Relaxed structures from a DFT study of atomic H adsorbed on Mo(110) precovered with 15.2 O per nm²

They can include metastable forms and reference structures, such as a clean host or a free molecule. Learned potentials proposed many of the starting structures, and made any amorphous part.

A slab (Mo64O17), relaxed in rev-vdW-DF2 with the first 32 atoms held:
81
Lattice="10.9074 0 0 -3.6358 10.2836 0 0 0 22.5" pbc="T T F"
Mo 0 0 6
Mo 2.727 0 6
Mo 5.454 0 6
Mo 8.181 0 6
Mo -0.909 2.571 6
Mo 1.818 2.571 6
Mo 4.545 2.571 6
Mo 7.272 2.571 6
Mo -1.818 5.142 6
Mo 0.909 5.142 6
Mo 3.636 5.142 6
Mo 6.363 5.142 6
Mo -2.727 7.713 6
Mo 0 7.713 6
Mo 2.727 7.713 6
Mo 5.454 7.713 6
Mo 0.909 1.285 8.226
Mo 3.636 1.285 8.226
Mo 6.363 1.285 8.226
Mo 9.089 1.285 8.226
Mo 0 3.856 8.226
Mo 2.727 3.856 8.226
Mo 5.454 3.856 8.226
Mo 8.181 3.856 8.226
Mo -0.909 6.427 8.226
Mo 1.818 6.427 8.226
Mo 4.545 6.427 8.226
Mo 7.272 6.427 8.226
Mo -1.818 8.998 8.226
Mo 0.909 8.998 8.226
Mo 3.636 8.998 8.226
Mo 6.363 8.998 8.226
Mo 2.706 0.057 10.444
Mo -0.837 2.551 10.372
Mo 1.814 2.618 10.437
Mo 0.878 5.197 10.441
Mo 5.444 0.005 10.474
Mo 10.859 0.027 10.463
Mo 4.566 2.562 10.474
Mo 3.616 5.127 10.459
Mo 6.318 5.156 10.485
Mo 9.003 5.264 10.456
Mo 2.703 7.701 10.455
Mo 5.448 7.697 10.515
Mo -0.043 7.777 10.451
Mo 8.125 7.768 10.462
Mo 4.549 10.272 10.534
Mo 7.287 2.573 10.565
O 8.927 3.605 11.688
Mo 0.75 1.583 12.618
Mo -0.159 4.211 12.606
Mo -1.099 6.764 12.639
Mo -1.962 9.335 12.636
Mo 3.509 1.378 12.724
Mo 2.556 3.928 12.699
Mo 4.4 6.259 12.695
Mo 1.642 6.509 12.7
Mo 3.478 8.841 12.694
Mo 0.76 9.078 12.713
Mo 6.269 1.147 12.797
Mo 5.377 3.724 12.788
Mo 9.091 0.766 12.95
Mo 7.305 5.822 12.967
Mo 6.47 8.486 12.972
Mo 8.13 3.267 13.508
O -0.861 2.449 13.7
O -2.684 7.655 13.708
O -3.537 10.199 13.738
O 9.104 5.088 13.752
O 2.154 2.321 13.888
O 3.999 4.654 13.903
O 1.195 4.857 13.881
O 5.887 6.833 13.929
O 3.12 7.221 13.9
O 0.332 7.471 13.898
O 4.991 9.393 13.934
O 2.204 9.788 13.929
O -0.55 10.051 13.903
O 4.933 2.097 13.964
O 7.658 1.55 14.274
O 6.697 4.323 14.278

A slab (Mo64O17), relaxed in rev-vdW-DF2 with the first 32 atoms held:
81
Lattice="10.9074 0 0 -3.6358 10.2836 0 0 0 22.5" pbc="T T F"
Mo 0 0 6
Mo 2.727 0 6
Mo 5.454 0 6
Mo 8.181 0 6
Mo -0.909 2.571 6
Mo 1.818 2.571 6
Mo 4.545 2.571 6
Mo 7.272 2.571 6
Mo -1.818 5.142 6
Mo 0.909 5.142 6
Mo 3.636 5.142 6
Mo 6.363 5.142 6
Mo -2.727 7.713 6
Mo 0 7.713 6
Mo 2.727 7.713 6
Mo 5.454 7.713 6
Mo 0.909 1.285 8.226
Mo 3.636 1.285 8.226
Mo 6.363 1.285 8.226
Mo 9.089 1.285 8.226
Mo 0 3.856 8.226
Mo 2.727 3.856 8.226
Mo 5.454 3.856 8.226
Mo 8.181 3.856 8.226
Mo -0.909 6.427 8.226
Mo 1.818 6.427 8.226
Mo 4.545 6.427 8.226
Mo 7.272 6.427 8.226
Mo -1.818 8.998 8.226
Mo 0.909 8.998 8.226
Mo 3.636 8.998 8.226
Mo 6.363 8.998 8.226
Mo 1.752 2.579 10.442
Mo 4.488 2.575 10.448
Mo 7.22 2.584 10.447
Mo 9.94 2.577 10.441
Mo 3.613 5.071 10.385
Mo 2.66 7.775 10.441
Mo 0.009 0.014 10.47
Mo 2.732 0.021 10.459
Mo 5.454 0.033 10.469
Mo 8.191 0.011 10.472
Mo 6.375 5.145 10.479
Mo 0.844 5.185 10.469
Mo 9.052 5.177 10.469
Mo -2.707 7.716 10.511
Mo 0.024 7.723 10.521
Mo 5.518 7.698 10.557
O 3.924 6.644 11.62
Mo -0.332 3.862 12.617
Mo 2.389 3.876 12.611
Mo 5.127 3.903 12.622
Mo 7.854 3.874 12.648
Mo 0.794 1.385 12.716
Mo 3.526 1.393 12.724
Mo 6.245 1.404 12.727
Mo 8.976 1.387 12.716
Mo -1.712 9.166 12.704
Mo 1.016 9.163 12.723
Mo 3.727 9.231 12.737
Mo 6.472 9.155 12.738
Mo 2.26 6.55 12.865
Mo -0.363 6.508 12.986
Mo 7.845 6.523 12.952
Mo 5.195 6.522 13.224
O -1.696 5.084 13.72
O 1.012 5.105 13.702
O 3.744 5.084 13.686
O 6.525 5.083 13.794
O -0.548 2.311 13.905
O 2.173 2.329 13.897
O 4.897 2.336 13.904
O 7.629 2.306 13.913
O 3.684 7.605 13.921
O -3.036 10.062 13.921
O -0.323 10.058 13.921
O 2.384 10.078 13.947
O 5.14 10.062 13.944
O -1.712 7.584 13.975
O 0.989 7.571 14.02
O 6.566 7.601 14.094

A slab (Mo64O17), relaxed in rev-vdW-DF2 with the first 32 atoms held:
81
Lattice="10.9074 0 0 -3.6358 10.2836 0 0 0 22.5" pbc="T T F"
Mo 0 0 6
Mo 2.727 0 6
Mo 5.454 0 6
Mo 8.181 0 6
Mo -0.909 2.571 6
Mo 1.818 2.571 6
Mo 4.545 2.571 6
Mo 7.272 2.571 6
Mo -1.818 5.142 6
Mo 0.909 5.142 6
Mo 3.636 5.142 6
Mo 6.363 5.142 6
Mo -2.727 7.713 6
Mo 0 7.713 6
Mo 2.727 7.713 6
Mo 5.454 7.713 6
Mo 0.909 1.285 8.226
Mo 3.636 1.285 8.226
Mo 6.363 1.285 8.226
Mo 9.089 1.285 8.226
Mo 0 3.856 8.226
Mo 2.727 3.856 8.226
Mo 5.454 3.856 8.226
Mo 8.181 3.856 8.226
Mo -0.909 6.427 8.226
Mo 1.818 6.427 8.226
Mo 4.545 6.427 8.226
Mo 7.272 6.427 8.226
Mo -1.818 8.998 8.226
Mo 0.909 8.998 8.226
Mo 3.636 8.998 8.226
Mo 6.363 8.998 8.226
Mo -0.059 7.829 10.318
Mo 2.72 0.003 10.432
Mo -1.756 5.079 10.449
Mo -2.667 7.687 10.441
Mo -3.623 10.262 10.448
Mo 1.839 10.274 10.441
Mo 1.79 2.591 10.535
Mo 4.525 2.57 10.536
Mo 7.257 2.561 10.534
Mo 9.981 2.565 10.541
Mo 0.98 5.114 10.483
Mo 3.735 5.104 10.508
Mo 6.439 5.101 10.488
Mo 2.84 7.703 10.46
Mo 5.528 7.691 10.454
Mo 4.563 10.258 10.453
O 1.104 7 11.714
Mo -0.59 6.216 12.54
Mo 0.893 1.085 12.71
Mo 3.606 1.075 12.684
Mo 6.365 1.083 12.69
Mo 9.072 1.076 12.706
Mo 5.079 6.362 12.729
Mo 7.738 6.37 12.666
Mo -1.609 8.856 12.682
Mo 3.879 8.871 12.736
Mo 6.585 8.874 12.726
Mo 1.157 8.958 12.714
Mo 2.615 6.323 12.84
Mo -0.419 3.675 13.002
Mo 2.367 3.682 12.957
Mo 5.067 3.69 12.96
Mo 7.77 3.704 12.963
O 0.953 5.109 13.617
O 6.421 5.096 13.744
O -0.226 7.861 13.745
O -1.812 5.131 13.755
O 2.226 0.167 13.901
O 4.94 0.193 13.914
O 7.681 0.203 13.926
O 10.411 0.202 13.924
O 3.758 5.051 13.851
O 7.944 7.947 13.91
O 2.475 7.977 13.937
O 0.97 2.65 14.003
O 3.69 2.604 13.979
O 6.416 2.637 13.99
O 9.117 2.637 13.996
O 5.234 7.969 13.954

A slab (Mo64O17), relaxed in rev-vdW-DF2 with the first 32 atoms held:
81
Lattice="10.9074 0 0 -3.6358 10.2836 0 0 0 22.5" pbc="T T F"
Mo 0 0 6
Mo 2.727 0 6
Mo 5.454 0 6
Mo 8.181 0 6
Mo -0.909 2.571 6
Mo 1.818 2.571 6
Mo 4.545 2.571 6
Mo 7.272 2.571 6
Mo -1.818 5.142 6
Mo 0.909 5.142 6
Mo 3.636 5.142 6
Mo 6.363 5.142 6
Mo -2.727 7.713 6
Mo 0 7.713 6
Mo 2.727 7.713 6
Mo 5.454 7.713 6
Mo 0.909 1.285 8.226
Mo 3.636 1.285 8.226
Mo 6.363 1.285 8.226
Mo 9.089 1.285 8.226
Mo 0 3.856 8.226
Mo 2.727 3.856 8.226
Mo 5.454 3.856 8.226
Mo 8.181 3.856 8.226
Mo -0.909 6.427 8.226
Mo 1.818 6.427 8.226
Mo 4.545 6.427 8.226
Mo 7.272 6.427 8.226
Mo -1.818 8.998 8.226
Mo 0.909 8.998 8.226
Mo 3.636 8.998 8.226
Mo 6.363 8.998 8.226
Mo -0.059 7.83 10.318
Mo 2.721 0.004 10.432
Mo -1.755 5.079 10.449
Mo -2.666 7.687 10.441
Mo -3.623 10.262 10.448
Mo 1.84 10.275 10.441
Mo 1.791 2.591 10.535
Mo 4.525 2.57 10.536
Mo 7.257 2.561 10.534
Mo 9.982 2.564 10.541
Mo 0.981 5.114 10.484
Mo 3.736 5.105 10.508
Mo 6.44 5.101 10.487
Mo 2.84 7.703 10.459
Mo 5.527 7.691 10.454
Mo 4.563 10.258 10.453
O 1.104 6.997 11.713
Mo -0.589 6.215 12.541
Mo 0.894 1.084 12.71
Mo 3.607 1.076 12.684
Mo 6.366 1.082 12.689
Mo 9.073 1.075 12.706
Mo 5.081 6.362 12.729
Mo 7.739 6.369 12.667
Mo -1.609 8.856 12.682
Mo 3.88 8.87 12.735
Mo 6.587 8.874 12.726
Mo 1.158 8.958 12.714
Mo 2.615 6.321 12.838
Mo -0.418 3.674 13.003
Mo 2.368 3.681 12.957
Mo 5.07 3.69 12.961
Mo 7.772 3.702 12.96
O 0.954 5.109 13.617
O 6.423 5.095 13.744
O -0.225 7.861 13.745
O -1.811 5.129 13.755
O 2.227 0.168 13.901
O 4.941 0.192 13.913
O 7.682 0.201 13.925
O 10.412 0.202 13.925
O 3.761 5.051 13.85
O 7.945 7.946 13.91
O 2.475 7.976 13.936
O 0.972 2.649 14.002
O 3.692 2.604 13.979
O 6.418 2.636 13.989
O 9.117 2.636 13.996
O 5.235 7.968 13.954

A slab (HMo64O17), relaxed in rev-vdW-DF2 with the first 32 atoms held:
82
Lattice="10.9074 0 0 -3.6358 10.2836 0 0 0 22.5" pbc="T T F"
Mo 0 0 6
Mo 2.727 0 6
Mo 5.454 0 6
Mo 8.181 0 6
Mo -0.909 2.571 6
Mo 1.818 2.571 6
Mo 4.545 2.571 6
Mo 7.272 2.571 6
Mo -1.818 5.142 6
Mo 0.909 5.142 6
Mo 3.636 5.142 6
Mo 6.363 5.142 6
Mo -2.727 7.713 6
Mo 0 7.713 6
Mo 2.727 7.713 6
Mo 5.454 7.713 6
Mo 0.909 1.285 8.226
Mo 3.636 1.285 8.226
Mo 6.363 1.285 8.226
Mo 9.089 1.285 8.226
Mo 0 3.856 8.226
Mo 2.727 3.856 8.226
Mo 5.454 3.856 8.226
Mo 8.181 3.856 8.226
Mo -0.909 6.427 8.226
Mo 1.818 6.427 8.226
Mo 4.545 6.427 8.226
Mo 7.272 6.427 8.226
Mo -1.818 8.998 8.226
Mo 0.909 8.998 8.226
Mo 3.636 8.998 8.226
Mo 6.363 8.998 8.226
Mo -0.833 2.609 10.34
Mo 2.716 0.052 10.441
Mo 1.817 2.611 10.438
Mo 0.872 5.198 10.449
Mo 7.274 10.266 10.412
Mo 5.449 0.005 10.48
Mo 4.563 2.561 10.477
Mo 3.61 5.127 10.46
Mo 6.309 5.153 10.49
Mo 8.992 5.256 10.466
Mo 2.702 7.704 10.463
Mo 5.442 7.7 10.523
Mo 8.125 7.747 10.457
Mo -0.044 7.773 10.451
Mo 7.267 2.59 10.558
Mo 4.546 10.278 10.564
H 10.058 1.158 11.612
O 8.902 3.588 11.699
Mo 0.725 1.623 12.641
Mo -0.186 4.217 12.625
Mo -1.12 6.767 12.648
Mo -1.996 9.327 12.623
Mo 3.495 1.373 12.723
Mo 2.539 3.93 12.696
Mo 4.381 6.253 12.701
Mo 1.626 6.508 12.707
Mo 3.462 8.842 12.721
Mo 0.741 9.075 12.718
Mo 6.257 1.144 12.819
Mo 5.361 3.721 12.799
Mo 7.282 5.816 12.979
Mo 6.429 8.47 12.976
Mo 9.041 0.748 13.112
Mo 8.107 3.268 13.531
O -2.707 7.653 13.708
O -3.576 10.187 13.735
O 10.015 2.462 13.774
O 9.084 5.09 13.763
O 2.132 2.308 13.887
O 3.979 4.649 13.909
O 1.179 4.856 13.887
O 5.866 6.822 13.945
O 3.097 7.212 13.909
O 0.313 7.47 13.905
O 2.174 9.785 13.947
O -0.581 10.049 13.892
O 4.908 2.095 13.969
O 4.957 9.342 14.021
O 7.612 1.55 14.34
O 6.669 4.323 14.294

A slab (HMo64O17), relaxed in rev-vdW-DF2 with the first 32 atoms held:
82
Lattice="10.9074 0 0 -3.6358 10.2836 0 0 0 22.5" pbc="T T F"
Mo 0 0 6
Mo 2.727 0 6
Mo 5.454 0 6
Mo 8.181 0 6
Mo -0.909 2.571 6
Mo 1.818 2.571 6
Mo 4.545 2.571 6
Mo 7.272 2.571 6
Mo -1.818 5.142 6
Mo 0.909 5.142 6
Mo 3.636 5.142 6
Mo 6.363 5.142 6
Mo -2.727 7.713 6
Mo 0 7.713 6
Mo 2.727 7.713 6
Mo 5.454 7.713 6
Mo 0.909 1.285 8.226
Mo 3.636 1.285 8.226
Mo 6.363 1.285 8.226
Mo 9.089 1.285 8.226
Mo 0 3.856 8.226
Mo 2.727 3.856 8.226
Mo 5.454 3.856 8.226
Mo 8.181 3.856 8.226
Mo -0.909 6.427 8.226
Mo 1.818 6.427 8.226
Mo 4.545 6.427 8.226
Mo 7.272 6.427 8.226
Mo -1.818 8.998 8.226
Mo 0.909 8.998 8.226
Mo 3.636 8.998 8.226
Mo 6.363 8.998 8.226
Mo 2.713 0.05 10.45
Mo -0.832 2.55 10.375
Mo 1.815 2.615 10.443
Mo 0.882 5.191 10.442
Mo -0.011 0.028 10.452
Mo 5.433 0.004 10.476
Mo 8.121 0.03 10.478
Mo 4.567 2.563 10.478
Mo 3.623 5.13 10.465
Mo 6.319 5.16 10.486
Mo 9.005 5.255 10.456
Mo 2.704 7.699 10.457
Mo 5.45 7.699 10.519
Mo -0.041 7.768 10.453
Mo 8.127 7.751 10.484
Mo 7.276 2.589 10.555
H 5.892 9.628 11.641
O 8.925 3.593 11.693
Mo 0.753 1.574 12.644
Mo -0.157 4.198 12.607
Mo 3.518 1.373 12.728
Mo 2.562 3.921 12.7
Mo 4.412 6.252 12.704
Mo 1.652 6.501 12.704
Mo -1.085 6.758 12.65
Mo 3.478 8.835 12.697
Mo 0.769 9.069 12.72
Mo -1.939 9.33 12.659
Mo 6.28 1.138 12.806
Mo 5.39 3.72 12.798
Mo 9.071 0.754 12.942
Mo 7.316 5.814 12.977
Mo 6.524 8.457 13.066
Mo 8.132 3.26 13.52
O 10.044 2.428 13.697
O -1.793 5.076 13.755
O -2.636 7.647 13.769
O -3.479 10.186 13.791
O 2.162 2.315 13.896
O 4.006 4.645 13.907
O 1.199 4.846 13.882
O 3.128 7.215 13.904
O 0.346 7.461 13.907
O 4.995 9.385 13.941
O 2.212 9.784 13.937
O -0.526 10.05 13.919
O 4.943 2.092 13.969
O 5.907 6.805 13.967
O 7.673 1.545 14.288
O 6.71 4.311 14.296

A slab (HMo64O17), relaxed in rev-vdW-DF2 with the first 32 atoms held:
82
Lattice="10.9074 0 0 -3.6358 10.2836 0 0 0 22.5" pbc="T T F"
Mo 0 0 6
Mo 2.727 0 6
Mo 5.454 0 6
Mo 8.181 0 6
Mo -0.909 2.571 6
Mo 1.818 2.571 6
Mo 4.545 2.571 6
Mo 7.272 2.571 6
Mo -1.818 5.142 6
Mo 0.909 5.142 6
Mo 3.636 5.142 6
Mo 6.363 5.142 6
Mo -2.727 7.713 6
Mo 0 7.713 6
Mo 2.727 7.713 6
Mo 5.454 7.713 6
Mo 0.909 1.285 8.226
Mo 3.636 1.285 8.226
Mo 6.363 1.285 8.226
Mo 9.089 1.285 8.226
Mo 0 3.856 8.226
Mo 2.727 3.856 8.226
Mo 5.454 3.856 8.226
Mo 8.181 3.856 8.226
Mo -0.909 6.427 8.226
Mo 1.818 6.427 8.226
Mo 4.545 6.427 8.226
Mo 7.272 6.427 8.226
Mo -1.818 8.998 8.226
Mo 0.909 8.998 8.226
Mo 3.636 8.998 8.226
Mo 6.363 8.998 8.226
Mo 2.709 0.049 10.447
Mo 10.855 0.08 10.431
Mo -0.835 2.564 10.373
Mo 1.814 2.62 10.442
Mo 0.877 5.195 10.445
Mo 8.17 7.708 10.412
Mo 5.441 0.004 10.479
Mo 4.56 2.561 10.476
Mo 3.616 5.13 10.465
Mo 6.313 5.155 10.494
Mo 9 5.242 10.454
Mo 2.706 7.701 10.461
Mo 5.444 7.698 10.535
Mo -0.031 7.771 10.451
Mo 4.536 10.278 10.544
Mo 7.28 2.573 10.57
H 7.385 8.91 11.614
O 8.911 3.592 11.692
Mo 0.729 1.594 12.639
Mo -0.177 4.209 12.616
Mo -1.12 6.754 12.636
Mo 3.49 1.377 12.723
Mo 2.543 3.928 12.704
Mo 4.385 6.255 12.717
Mo 1.627 6.507 12.709
Mo 3.464 8.839 12.718
Mo 0.742 9.071 12.715
Mo -1.991 9.356 12.661
Mo 6.246 1.139 12.802
Mo 5.358 3.717 12.796
Mo 9.071 0.742 12.984
Mo 7.282 5.817 13
Mo 6.404 8.459 13.091
Mo 8.109 3.258 13.507
O 10.022 2.447 13.714
O 8.205 7.64 13.733
O 9.088 5.078 13.763
O -3.584 10.212 13.774
O 2.14 2.323 13.896
O 3.982 4.646 13.915
O 1.179 4.856 13.887
O 3.094 7.215 13.917
O 0.307 7.466 13.898
O 2.175 9.785 13.938
O -0.578 10.039 13.902
O 4.913 2.09 13.97
O 5.851 6.795 14.008
O 4.943 9.385 14.022
O 7.638 1.544 14.279
O 6.683 4.309 14.29
